Relaxed surfaces of Gd2O3 (R-3m)

Miller indices refer to the conventional cell with roughly a = 3.7 Å, c = 72.7 Å. A slab's termination, or an adsorbate's site, needn't be the most stable one. Unless it was free, the lattice is the bulk crystal's, which may come from another functional.

A (0001) slab (16 Gd and 24 O atoms), relaxed in r2SCAN with the first 24 atoms held:
40
Lattice="3.6861 0 0 0 6.3845 0 0 0 37.7168" pbc="T T F"
O 1.843 1.064 11.94
O 0 4.256 11.94
O 0 0 13.661
O 1.843 3.192 13.661
Gd 1.843 1.064 14.307
Gd 0 4.256 14.307
O 0 2.128 15.789
O 1.843 5.32 15.789
Gd 0 0 17.27
Gd 1.843 3.192 17.27
O 1.843 1.064 17.916
O 0 4.256 17.916
O 0 0 19.637
O 1.843 3.192 19.637
Gd 1.843 1.064 20.284
Gd 0 4.256 20.284
O 0 2.128 21.762
O 1.843 5.32 21.762
Gd 0 0 23.261
Gd 1.843 3.192 23.261
O 1.843 1.064 23.888
O 0 4.256 23.888
O 0 2.128 25.766
O 1.843 5.32 25.766
O 1.843 3.192 7.664
O 0 6.384 7.664
Gd 1.843 1.064 8.326
Gd 0 4.256 8.326
O 0 2.128 9.818
O 1.843 5.32 9.818
Gd 0 0 11.294
Gd 1.843 3.193 11.294
Gd 1.843 1.064 26.419
Gd 0 4.256 26.419
O 0 0 27.893
O 1.843 3.192 27.893
Gd 0 2.127 29.38
Gd 1.843 5.32 29.38
O 1.843 1.063 30.041
O 0 4.255 30.041

A (0 1 -1 11) slab (64 Gd and 96 O atoms), relaxed in r2SCAN with the first 62 atoms held:
160
Lattice="7.3722 0 0 1.8431 26.8957 0 0 0 26.9383" pbc="T T F"
Gd 1.843 14.386 11.452
Gd 5.529 14.386 11.452
Gd 3.686 7.604 11.719
Gd 7.372 7.604 11.719
O 3.686 12.574 11.757
O 7.372 12.574 11.757
Gd 3.686 17.693 11.868
Gd 7.372 17.693 11.868
Gd 1.843 0.834 11.992
Gd 5.529 0.834 11.992
O 1.843 5.807 12.032
O 5.529 5.807 12.032
Gd 1.843 10.78 12.072
Gd 5.529 10.78 12.072
Gd 1.843 20.816 12.196
Gd 5.529 20.816 12.196
Gd 3.686 4.01 12.345
Gd 7.372 4.01 12.345
O 1.843 25.936 12.307
O 5.529 25.936 12.307
Gd 3.686 24.123 12.613
Gd 7.372 24.123 12.613
O 3.686 9.735 12.749
O 7.372 9.735 12.749
O 1.843 2.965 13.022
O 5.529 2.965 13.022
O 1.843 23.095 13.298
O 5.529 23.095 13.298
O 3.686 20.941 13.438
O 7.372 20.941 13.438
O 3.686 16.179 13.5
O 7.372 16.179 13.5
O 1.843 18.56 13.469
O 5.529 18.56 13.469
O 1.843 14.025 13.641
O 5.529 14.025 13.641
O 3.686 7.259 13.916
O 7.372 7.259 13.916
O 1.843 0.49 14.189
O 5.529 0.49 14.189
Gd 3.686 12.997 14.326
Gd 7.372 12.997 14.326
Gd 1.843 6.215 14.593
Gd 5.529 6.215 14.593
O 1.843 11.185 14.632
O 5.529 11.185 14.632
Gd 1.843 16.304 14.742
Gd 5.529 16.304 14.742
O 3.686 4.418 14.906
O 7.372 4.418 14.906
Gd 3.686 9.391 14.946
Gd 7.372 9.391 14.946
Gd 1.843 26.34 14.866
Gd 5.529 26.34 14.866
Gd 3.686 19.427 15.07
Gd 7.372 19.427 15.07
Gd 1.843 2.621 15.219
Gd 5.529 2.621 15.219
O 3.686 24.546 15.181
O 7.372 24.546 15.181
Gd 1.843 22.734 15.487
Gd 5.529 22.734 15.487
O 3.721 10.186 8.139
O 7.408 10.182 8.143
O 4.184 17.045 8.051
O 7.846 17.211 8.138
O 2.915 20.344 8.21
O 1.852 3.396 8.422
O 5.527 3.446 8.395
O 6.451 20.418 8.393
O 5.338 23.785 8.357
Gd 1.882 9.155 8.838
Gd 5.566 9.162 8.836
Gd 2.346 16.136 8.837
Gd 6.071 16.109 8.836
Gd 4.661 19.142 8.839
Gd 8.382 19.334 8.971
Gd 3.715 2.379 9.117
Gd 7.355 2.407 9.095
O 1.908 13.799 9.099
O 5.614 13.793 9.129
Gd 3.718 12.245 9.216
Gd 7.41 12.24 9.222
Gd 6.944 22.457 9.214
O 3.667 7.088 9.269
O 7.362 7.086 9.271
Gd 3.596 22.219 9.356
O 5.565 0.443 9.542
Gd 1.847 5.453 9.48
Gd 5.526 5.475 9.478
O 1.806 0.298 9.583
Gd 5.383 25.46 9.697
O 1.884 11.145 9.914
O 5.562 11.142 9.917
Gd 1.777 25.814 9.983
O 3.692 4.389 10.179
O 7.367 4.387 10.18
O 1.609 22.11 10.234
O 1.959 17.702 10.422
O 3.452 24.419 10.398
O 7.378 24.531 10.37
O 5.552 17.617 10.46
O 3.653 15.485 10.721
O 7.372 15.498 10.712
O 5.397 22.39 10.687
O 3.824 19.988 10.804
O 1.843 8.676 11.016
O 5.528 8.675 11.014
O 7.487 19.786 10.987
O 3.684 1.91 11.291
O 7.376 1.88 11.275
O 1.841 8.315 15.648
O 5.533 8.344 15.663
O 7.372 1.547 15.92
O 3.685 1.551 15.927
O 3.801 17.333 15.952
O 7.51 17.132 16.134
O 3.686 21.622 16.225
O 7.34 21.634 16.217
O 1.711 14.731 16.252
O 7.139 12.701 16.541
O 5.646 19.419 16.517
O 1.867 19.502 16.479
O 3.693 12.589 16.568
O 5.297 15.008 16.703
O 1.847 5.837 16.759
O 5.523 5.836 16.758
Gd 5.465 11.306 16.955
O 1.874 25.979 17.021
O 5.568 25.974 17.025
Gd 1.699 11.66 17.24
O 3.724 9.782 17.396
O 7.339 9.926 17.355
Gd 3.682 4.749 17.46
Gd 7.376 4.772 17.459
Gd 7.282 14.901 17.582
O 1.825 3.14 17.668
O 5.523 3.134 17.669
Gd 3.259 14.663 17.724
Gd 3.721 24.881 17.716
Gd 7.405 24.874 17.722
Gd 1.867 7.846 17.821
Gd 5.507 7.817 17.843
O 1.928 23.327 17.81
O 5.595 23.32 17.838
Gd 4.696 17.786 17.968
Gd 3.722 1.062 18.104
Gd 7.403 1.069 18.1
Gd 8.347 17.977 18.099
Gd 2.386 21.01 18.102
Gd 6.034 20.983 18.102
O 3.681 6.778 18.542
O 7.379 6.829 18.517
O 2.764 16.702 18.547
O 1.654 13.335 18.581
O 6.6 16.775 18.728
O 1.875 0.044 18.794
O 5.562 0.037 18.8
O 4.161 19.909 18.801
O 7.872 20.074 18.888

A (0 1 -1 11) slab (64 Gd and 96 O atoms), relaxed in r2SCAN with the first 62 atoms held:
160
Lattice="7.3722 0 0 1.8431 26.8957 0 0 0 26.8764" pbc="T T F"
Gd 1.843 19.943 11.421
Gd 5.529 19.943 11.421
Gd 3.686 13.161 11.688
Gd 7.372 13.161 11.688
O 3.686 18.131 11.726
O 7.372 18.131 11.726
Gd 3.686 23.25 11.837
Gd 7.372 23.25 11.837
Gd 1.843 6.391 11.961
Gd 5.529 6.391 11.961
O 1.843 11.364 12.001
O 5.529 11.364 12.001
Gd 1.843 16.337 12.041
Gd 5.529 16.337 12.041
Gd 1.843 26.373 12.165
Gd 5.529 26.373 12.165
O 3.686 4.597 12.276
O 7.372 4.597 12.276
Gd 3.686 9.567 12.314
Gd 7.372 9.567 12.314
Gd 1.843 2.785 12.582
Gd 5.529 2.785 12.582
O 3.686 15.292 12.718
O 7.372 15.292 12.718
O 1.843 8.522 12.991
O 5.529 8.522 12.991
O 3.686 1.757 13.267
O 7.372 1.757 13.267
O 1.843 24.117 13.438
O 5.529 24.117 13.438
O 3.686 26.498 13.407
O 7.372 26.498 13.407
O 3.686 21.736 13.469
O 7.372 21.736 13.469
O 1.843 19.582 13.61
O 5.529 19.582 13.61
O 3.686 12.816 13.885
O 7.372 12.816 13.885
O 1.843 6.047 14.158
O 5.529 6.047 14.158
Gd 3.686 18.554 14.295
Gd 7.372 18.554 14.295
Gd 1.843 11.772 14.562
Gd 5.529 11.772 14.562
O 1.843 16.742 14.601
O 5.529 16.742 14.601
Gd 1.843 21.861 14.711
Gd 5.529 21.861 14.711
Gd 3.686 5.001 14.835
Gd 7.372 5.001 14.835
O 3.686 9.975 14.875
O 7.372 9.975 14.875
Gd 3.686 14.948 14.915
Gd 7.372 14.948 14.915
Gd 3.686 24.984 15.039
Gd 7.372 24.984 15.039
O 1.843 3.208 15.15
O 5.529 3.208 15.15
Gd 1.843 8.178 15.189
Gd 5.529 8.178 15.189
Gd 3.686 1.395 15.456
Gd 7.372 1.395 15.456
O 7.866 22.602 8.021
O 3.722 15.739 8.111
O 7.407 15.742 8.109
O 4.157 22.769 8.107
O 6.596 25.901 8.179
O 7.178 2.445 8.326
O 1.84 9.004 8.364
O 5.538 8.953 8.391
O 2.759 25.976 8.363
Gd 1.881 14.72 8.805
Gd 5.568 14.712 8.807
Gd 2.381 21.667 8.805
Gd 6.028 21.694 8.807
Gd 8.342 24.699 8.807
Gd 4.692 24.892 8.939
Gd 7.4 7.936 9.086
Gd 3.667 7.964 9.065
O 1.926 19.35 9.099
O 5.596 19.356 9.069
Gd 1.413 1.118 9.184
O 3.676 12.644 9.24
O 7.353 12.645 9.238
Gd 3.725 17.797 9.189
Gd 7.405 17.802 9.187
Gd 5.438 0.879 9.327
Gd 1.84 11.033 9.447
Gd 5.532 11.01 9.45
O 1.881 6.003 9.51
O 5.493 5.853 9.552
Gd 7.223 4.12 9.666
O 1.878 16.699 9.886
O 5.569 16.702 9.883
Gd 3.618 4.476 9.952
O 3.68 9.944 10.149
O 7.377 9.946 10.148
O 3.45 0.773 10.204
O 1.847 3.194 10.338
O 5.293 3.08 10.367
O 1.864 23.174 10.429
O 5.646 23.261 10.391
O 7.238 1.054 10.658
O 7.339 21.044 10.696
O 3.688 21.054 10.675
O 7.509 25.548 10.773
O 1.842 14.232 10.983
O 5.529 14.233 10.985
O 3.799 25.344 10.956
O 3.69 7.437 11.244
O 7.37 7.467 11.259
O 1.839 13.902 15.632
O 5.531 13.872 15.617
O 3.687 7.107 15.893
O 7.373 7.106 15.892
O 3.574 22.89 15.921
O 7.236 22.686 16.104
O 1.841 0.285 16.202
O 5.562 0.294 16.18
O 5.664 20.285 16.218
O 5.508 25.06 16.447
O 3.682 18.145 16.538
O 7.608 18.258 16.509
O 1.726 24.973 16.486
O 1.849 11.395 16.727
O 5.524 11.393 16.728
O 2.079 20.565 16.673
Gd 1.911 16.862 16.925
O 3.651 4.639 16.991
O 7.332 4.637 16.993
Gd 5.678 17.219 17.21
O 7.409 15.485 17.324
Gd 3.69 10.306 17.43
Gd 7.369 10.329 17.427
O 3.648 15.336 17.366
Gd 7.463 20.459 17.55
O 1.853 8.695 17.636
O 5.548 8.694 17.639
Gd 1.805 3.542 17.687
Gd 5.497 3.537 17.69
Gd 4.116 20.22 17.692
O 3.603 1.989 17.778
O 7.305 1.983 17.807
Gd 1.862 13.375 17.812
Gd 5.501 13.402 17.79
Gd 2.681 23.342 17.938
Gd 3.648 6.619 18.072
Gd 7.333 6.626 18.07
Gd 6.402 23.535 18.069
Gd 8.717 26.54 18.069
Gd 4.991 26.567 18.072
O 3.689 12.335 18.512
O 7.364 12.386 18.486
O 4.613 22.258 18.514
O 5.723 18.894 18.551
O 8.148 22.333 18.697
O 1.807 5.6 18.766
O 5.494 5.596 18.767
O 3.216 25.465 18.769
O 6.879 25.633 18.855

A (01-15) slab (64 Gd and 96 O atoms), relaxed in r2SCAN with the first 62 atoms held:
160
Lattice="7.3722 0 0 -1.8431 24.7927 0 0 0 27.9778" pbc="T T F"
Gd 1.843 11.674 11.709
Gd 5.529 11.674 11.709
Gd 1.843 2.473 11.866
Gd 5.529 2.473 11.866
O 0 18.366 12.089
O 3.686 18.366 12.089
O 1.843 13.986 12.217
O 5.529 13.986 12.217
Gd 1.843 23.952 12.227
Gd 5.529 23.952 12.227
O 0 9.999 12.43
O 3.686 9.999 12.43
O 1.843 6.011 12.643
O 5.529 6.011 12.643
Gd 0 20.838 12.633
Gd 3.686 20.838 12.633
O 0 1.632 12.771
O 3.686 1.632 12.771
Gd 1.843 17.525 12.994
Gd 5.529 17.525 12.994
Gd 1.843 8.323 13.151
Gd 5.529 8.323 13.151
O 0 24.362 13.407
O 3.686 24.362 13.407
Gd 0 5.152 13.544
Gd 3.686 5.152 13.544
O 0 15.832 13.712
O 3.686 15.832 13.712
O 1.843 11.848 13.926
O 5.529 11.848 13.926
O 1.843 22.053 13.989
O 5.529 22.053 13.989
O 0 7.464 14.052
O 3.686 7.464 14.052
O 1.843 3.48 14.266
O 5.529 3.48 14.266
Gd 1.843 14.161 14.434
Gd 5.529 14.161 14.434
O 0 19.743 14.571
O 3.686 19.743 14.571
Gd 0 10.989 14.826
Gd 3.686 10.989 14.826
Gd 0 1.788 14.984
Gd 3.686 1.788 14.984
O 1.843 17.681 15.207
O 5.529 17.681 15.207
O 0 13.301 15.334
O 3.686 13.301 15.334
Gd 0 23.267 15.345
Gd 3.686 23.267 15.345
O 1.843 9.314 15.548
O 5.529 9.314 15.548
O 0 5.326 15.761
O 3.686 5.326 15.761
Gd 1.843 20.153 15.75
Gd 5.529 20.153 15.75
O 1.843 0.947 15.888
O 5.529 0.947 15.888
Gd 0 16.84 16.112
Gd 3.686 16.84 16.112
Gd 0 7.638 16.269
Gd 3.686 7.638 16.269
O 5.531 13.206 7.571
O 1.844 13.349 7.752
Gd 5.53 15.424 8.012
O 1.842 23.32 8.287
Gd 1.844 15.556 8.488
O 5.532 17.58 8.479
O 1.846 17.748 8.538
O 5.528 23.57 8.539
Gd 0.006 12.409 8.579
Gd 3.685 12.416 8.573
O 1.949 4.425 8.698
O 5.421 4.424 8.695
Gd 0 3.385 9.017
Gd 3.686 3.213 9.081
O -0.109 14.872 9.092
O 3.797 14.867 9.091
O -0.053 20.25 9.101
O 3.742 20.251 9.1
Gd 0.118 24.425 9.146
Gd 3.568 24.425 9.146
Gd 1.845 21.301 9.33
O 1.834 10.721 9.36
O 5.536 10.705 9.395
O -0.001 6.954 9.461
O 3.687 7.016 9.48
Gd 5.53 21.507 9.535
O 1.55 1.819 9.673
O 5.818 1.819 9.672
Gd -0.061 18.154 9.771
Gd 3.752 18.154 9.772
Gd -0.004 9.11 10.04
Gd 3.689 9.134 10.057
Gd 1.857 6.077 10.268
Gd 5.516 6.073 10.269
O 3.685 0.349 10.401
O -0.002 12.589 10.75
O 3.688 12.583 10.747
O 1.844 16.346 10.792
O -0.161 22.961 10.859
O 3.847 22.961 10.859
O 1.835 8.316 10.966
O 5.537 8.306 10.968
O 5.527 16.472 10.969
O 3.687 3.975 11.158
O -0.001 4.061 11.154
Gd -0.027 14.899 11.402
Gd 3.713 14.898 11.402
O 1.843 20.715 11.431
O 5.529 20.489 11.493
O 5.529 23.39 16.546
O 1.843 23.616 16.485
Gd 1.87 4.414 16.576
Gd 5.502 4.414 16.576
O 1.844 15.251 16.824
O 5.528 15.338 16.82
O 3.688 2.841 17.009
O 0.008 10.996 17.012
O 3.679 11.006 17.009
O 0.161 21.144 17.118
O 3.525 21.144 17.119
O -0.001 2.966 17.186
O 1.845 6.723 17.228
O 5.528 6.729 17.231
O 5.53 18.963 17.576
Gd -0.014 13.235 17.71
Gd 3.7 13.239 17.709
Gd 1.847 10.202 17.937
Gd 5.527 10.178 17.921
Gd 1.904 1.159 18.207
Gd 5.463 1.158 18.206
O 0.293 17.494 18.305
O 3.397 17.493 18.306
Gd 1.842 22.598 18.443
O 5.529 12.296 18.498
O 1.844 12.359 18.517
O 0.009 8.592 18.617
O 3.68 8.607 18.582
Gd 5.528 22.804 18.648
Gd -0.118 19.68 18.831
Gd 3.805 19.68 18.832
O 1.953 4.441 18.886
O 5.418 4.445 18.887
Gd 5.529 16.099 18.896
O 0.053 23.855 18.877
O 3.63 23.854 18.877
Gd 1.844 15.927 18.961
O -0.106 14.887 19.28
O 3.794 14.888 19.283
O -0.003 1.564 19.44
Gd 1.837 6.904 19.399
Gd 5.531 6.896 19.404
O 1.844 20.535 19.439
O 3.683 1.732 19.499
Gd -0.001 3.756 19.489
O 5.53 20.785 19.691
Gd 3.685 3.888 19.966
O -0.001 5.964 20.226
O 3.685 6.106 20.407

A (01-12) slab (32 Gd and 48 O atoms), relaxed in r2SCAN with the first 34 atoms held:
80
Lattice="3.6861 0 0 0 24.3085 0 0 0 29.5331" pbc="T T F"
Gd 1.843 22.371 11.987
Gd 0 13.164 12.246
O 1.843 1.656 12.303
O 0 15.522 12.453
O 1.843 5.645 12.654
Gd 0 19.131 12.771
O 1.843 11.595 13.177
O 0 23.75 13.177
Gd 0 4.059 13.582
O 1.843 17.545 13.699
O 0 7.668 13.9
Gd 0 10.026 14.107
O 1.843 21.534 14.05
Gd 1.843 0.819 14.366
O 0 13.621 14.423
O 1.843 3.341 14.587
Gd 0 15.98 14.63
Gd 1.843 6.931 14.903
O 0 19.57 14.946
O 1.843 9.29 15.11
Gd 0 22.092 15.167
Gd 1.843 12.885 15.426
O 0 1.377 15.483
O 1.843 15.243 15.633
O 0 5.366 15.834
Gd 1.843 18.852 15.951
O 0 11.316 16.357
O 1.843 23.47 16.357
Gd 1.843 3.78 16.762
O 0 17.266 16.879
O 1.843 7.389 17.08
O 0 21.255 17.23
Gd 1.843 9.747 17.287
Gd 0 0.54 17.546
O 0 14.44 8.075
O 0 18.964 8.378
Gd 0 16.721 8.548
O 1.843 21.703 8.456
Gd 0 22.845 8.939
Gd 1.843 13.62 9.032
O 1.843 16.046 9.333
Gd 1.843 19.702 9.453
O 0 11.978 10.027
O 1.843 24.183 10.026
O 0 5.821 10.068
Gd 1.843 4.757 10.597
O 1.843 8.323 10.618
O 0 17.771 10.834
O 0 21.855 10.785
Gd 1.843 10.5 10.901
O 1.843 13.961 11.194
Gd 0 1.164 11.263
O 0 3.387 11.303
Gd 0 7.536 11.535
Gd 1.843 16.324 11.566
O 1.843 19.996 11.738
O 0 9.814 11.935
O 1.843 13.097 17.598
O 0 2.915 17.795
Gd 0 6.587 17.967
Gd 1.843 15.375 17.998
O 1.843 19.524 18.23
O 0 8.95 18.339
Gd 1.843 21.747 18.27
Gd 0 12.411 18.632
O 1.843 1.056 18.748
O 1.843 5.14 18.699
O 0 14.588 18.915
Gd 0 18.154 18.936
O 1.843 10.933 19.506
O 1.843 17.09 19.465
O 0 23.036 19.507
Gd 0 3.209 20.08
O 0 6.865 20.2
Gd 0 9.292 20.501
Gd 1.843 0.066 20.594
Gd 1.843 6.19 20.985
O 0 1.208 21.077
O 1.843 3.947 21.155
O 1.843 8.471 21.458

A (10-11) slab (64 Gd and 96 O atoms), relaxed in r2SCAN with the first 66 atoms held:
160
Lattice="7.3722 0 0 1.8431 24.2385 0 0 0 29.0128" pbc="T T F"
O 3.686 20.467 12.025
O 7.372 20.467 12.025
Gd 3.686 16.867 12.183
Gd 7.372 16.867 12.183
O 3.686 14.502 12.287
O 7.372 14.502 12.287
Gd 3.686 10.896 12.445
Gd 7.372 10.896 12.445
O 3.686 8.531 12.549
O 7.372 8.531 12.549
Gd 3.686 4.912 12.708
Gd 7.372 4.912 12.708
O 3.686 0.28 12.912
O 7.372 0.28 12.912
Gd 1.843 19.887 13.115
Gd 5.529 19.887 13.115
O 1.843 16.268 13.274
O 5.529 16.268 13.274
Gd 1.843 13.903 13.378
Gd 5.529 13.903 13.378
O 1.843 10.297 13.537
O 5.529 10.297 13.537
Gd 1.843 7.932 13.641
Gd 5.529 7.932 13.641
O 1.843 4.332 13.799
O 5.529 4.332 13.799
Gd 1.843 1.803 13.91
Gd 5.529 1.803 13.91
O 3.686 22.437 14.068
O 7.372 22.437 14.068
O 3.686 18.437 14.244
O 7.372 18.437 14.244
O 3.686 12.47 14.506
O 7.372 12.47 14.506
O 3.686 6.502 14.769
O 7.372 6.502 14.769
O 3.686 2.502 14.944
O 7.372 2.502 14.944
Gd 1.843 23.136 15.103
Gd 5.529 23.136 15.103
O 1.843 20.607 15.214
O 5.529 20.607 15.214
Gd 1.843 17.007 15.372
Gd 5.529 17.007 15.372
O 1.843 14.642 15.476
O 5.529 14.642 15.476
Gd 1.843 11.036 15.634
Gd 5.529 11.036 15.634
O 1.843 8.672 15.738
O 5.529 8.672 15.738
Gd 1.843 5.052 15.897
Gd 5.529 5.052 15.897
O 1.843 0.42 16.101
O 5.529 0.42 16.101
Gd 3.686 20.028 16.305
Gd 7.372 20.028 16.305
O 3.686 16.408 16.464
O 7.372 16.408 16.464
Gd 3.686 14.043 16.567
Gd 7.372 14.043 16.567
O 3.686 10.438 16.726
O 7.372 10.438 16.726
Gd 3.686 8.072 16.83
Gd 7.372 8.072 16.83
O 3.686 4.472 16.988
O 7.372 4.472 16.988
O 3.687 12.097 8.546
O 3.696 21.748 8.594
O 7.382 21.759 8.582
O 1.858 19.061 8.723
O 5.558 19.063 8.724
Gd 1.857 22.936 8.906
Gd 5.539 22.937 8.907
O 3.685 6.076 8.999
O 7.372 6.148 9.067
O 1.769 14.548 9.051
O 5.602 14.553 9.051
Gd 1.832 16.867 9.133
Gd 5.54 16.869 9.137
O 1.868 8.681 9.264
O 5.506 8.679 9.264
Gd 2.002 10.895 9.316
Gd 5.371 10.893 9.314
Gd 1.84 5.084 9.676
Gd 5.533 5.085 9.676
O 1.838 0.182 9.806
O 5.525 0.185 9.81
Gd 3.704 19.846 9.79
Gd 7.391 19.867 9.786
Gd 3.688 13.848 9.996
O 3.684 16.335 9.991
O 7.372 16.319 10.055
Gd 7.374 8.069 10.193
O 7.373 10.537 10.194
Gd 7.372 13.912 10.169
Gd 3.688 7.93 10.273
O 3.687 10.193 10.428
O 3.686 3.839 10.547
O 7.371 3.839 10.53
Gd 3.687 1.635 10.857
Gd 7.372 1.63 10.855
O 1.843 22.209 10.877
O 5.534 22.209 10.877
O 1.881 12.334 11.281
O 5.492 12.336 11.28
O 1.838 18.221 11.275
O 5.519 18.22 11.273
O 1.876 6.205 11.613
O 5.497 6.205 11.614
O 1.84 2.265 11.839
O 5.532 2.267 11.84
Gd 3.688 22.916 11.948
Gd 7.374 22.92 11.95
Gd 3.684 2.019 17.063
Gd 7.37 2.024 17.065
O 1.847 22.674 17.174
O 5.527 22.673 17.173
O 1.81 18.735 17.399
O 5.561 18.734 17.399
O 1.848 6.718 17.738
O 5.54 6.72 17.74
O 1.806 12.605 17.732
O 5.566 12.604 17.733
O 1.843 2.73 18.136
O 5.525 2.73 18.135
Gd 3.687 23.309 18.158
Gd 7.371 23.304 18.156
O 3.687 21.1 18.483
O 7.373 21.1 18.466
O 7.371 14.746 18.585
Gd 7.371 17.009 18.74
Gd 3.686 11.027 18.843
O 3.686 14.402 18.818
Gd 3.684 16.87 18.82
O 3.686 8.62 18.958
O 7.375 8.604 19.021
Gd 7.371 11.091 19.017
O 3.69 0.516 19.203
O 7.377 0.519 19.207
Gd 3.667 5.072 19.227
Gd 7.355 5.093 19.223
Gd 1.846 19.855 19.337
Gd 5.526 19.854 19.337
Gd 1.684 14.044 19.697
Gd 5.687 14.047 19.699
O 1.818 16.258 19.748
O 5.552 16.26 19.749
Gd 1.854 8.072 19.88
Gd 5.518 8.07 19.875
O 3.686 18.792 19.945
O 1.917 10.391 19.962
O 5.456 10.386 19.962
O 7.373 18.864 20.014
Gd 1.829 2.003 20.107
Gd 5.519 2.002 20.106
O 1.828 5.878 20.29
O 5.5 5.877 20.289
O 3.676 3.18 20.431
O 7.362 3.191 20.419
O 7.371 12.843 20.467
